Relaxed structures: TiC on BP(110)

The contact is strained to fit the semiconductor's face, in one or more orientations, and the learned potential PET-MAD chose the terminations. DFT then relaxed each cell, with the semiconductor's middle held.

A periodic cell with two interfaces (B26C15P29Ti18), relaxed in r2SCAN:
88
Lattice="3.2046 4.532 0 -3.2046 4.532 0 -0.0116 -0.2135 35.132" pbc="T T T"
B -1.602 2.266 0.801
B 1.602 2.266 0.801
P 0 3.399 0.801
P 0 7.931 0.801
B 0 0 2.403
B 0 4.532 2.403
P -1.602 5.665 2.403
P 1.602 5.665 2.403
B -1.602 2.266 4.006
B 1.602 2.266 4.006
P 0 3.399 4.006
P 0 7.931 4.006
B -0.001 -0.006 5.614
B -0.002 4.527 5.614
P -1.604 5.661 5.609
P 1.601 5.66 5.609
B -1.605 2.257 7.215
B 1.6 2.258 7.217
P -0.003 3.389 7.219
P -0.003 7.921 7.219
B -0.004 -0.008 8.828
B -0.003 4.523 8.828
P -1.606 5.641 8.805
P 1.599 5.642 8.804
B -1.608 2.232 10.378
B 1.598 2.232 10.378
P -0.005 3.384 10.422
P -0.005 7.918 10.422
P -1.608 5.72 12.032
P 1.597 5.72 12.032
Ti -1.609 3.473 12.564
Ti 1.595 3.473 12.565
C -0.007 3.522 13.918
C -0.007 8.055 13.918
Ti -0.007 1.245 14.029
Ti -0.007 5.777 14.029
C -1.609 5.782 15.419
C 1.595 5.783 15.419
Ti -1.61 3.518 15.491
Ti 1.595 3.519 15.492
C -0.007 3.517 16.944
C -0.008 8.048 16.944
Ti -0.008 1.254 16.968
Ti -0.007 5.786 16.968
Ti -1.61 3.521 18.442
Ti 1.595 3.515 18.445
C -1.61 5.784 18.445
C 1.595 5.782 18.447
Ti -0.006 1.251 19.92
C -0.01 3.513 19.95
Ti -0.009 5.783 19.921
C -0.005 8.045 19.95
Ti -1.61 3.518 21.392
Ti 1.595 3.511 21.408
C -1.61 5.778 21.479
C 1.594 5.783 21.457
Ti -0.04 1.246 22.877
Ti 0.024 5.778 22.877
C 0.008 3.517 22.967
C -0.024 8.049 22.967
Ti -1.611 3.346 24.303
Ti 1.594 3.659 24.363
C 1.594 5.776 24.609
P -1.611 5.684 24.753
B 1.593 6.407 26.13
P -0.036 3.175 26.354
B -1.611 6.614 26.413
P 0.018 7.707 26.355
B -0.027 4.317 27.928
P 1.593 5.423 27.86
B 0.009 8.85 27.928
P -1.611 5.452 27.962
P -0.013 3.185 29.527
B -1.612 6.593 29.537
B 1.593 6.578 29.489
P -0.006 7.716 29.527
B -0.012 4.318 31.126
P -1.614 5.451 31.126
P 1.591 5.451 31.126
B -0.012 8.85 31.126
P -0.012 3.185 32.729
B -1.614 6.584 32.729
B 1.591 6.584 32.729
P -0.012 7.717 32.729
B -0.012 4.318 34.331
P -1.614 5.451 34.331
P 1.591 5.451 34.331
B -0.012 8.85 34.331
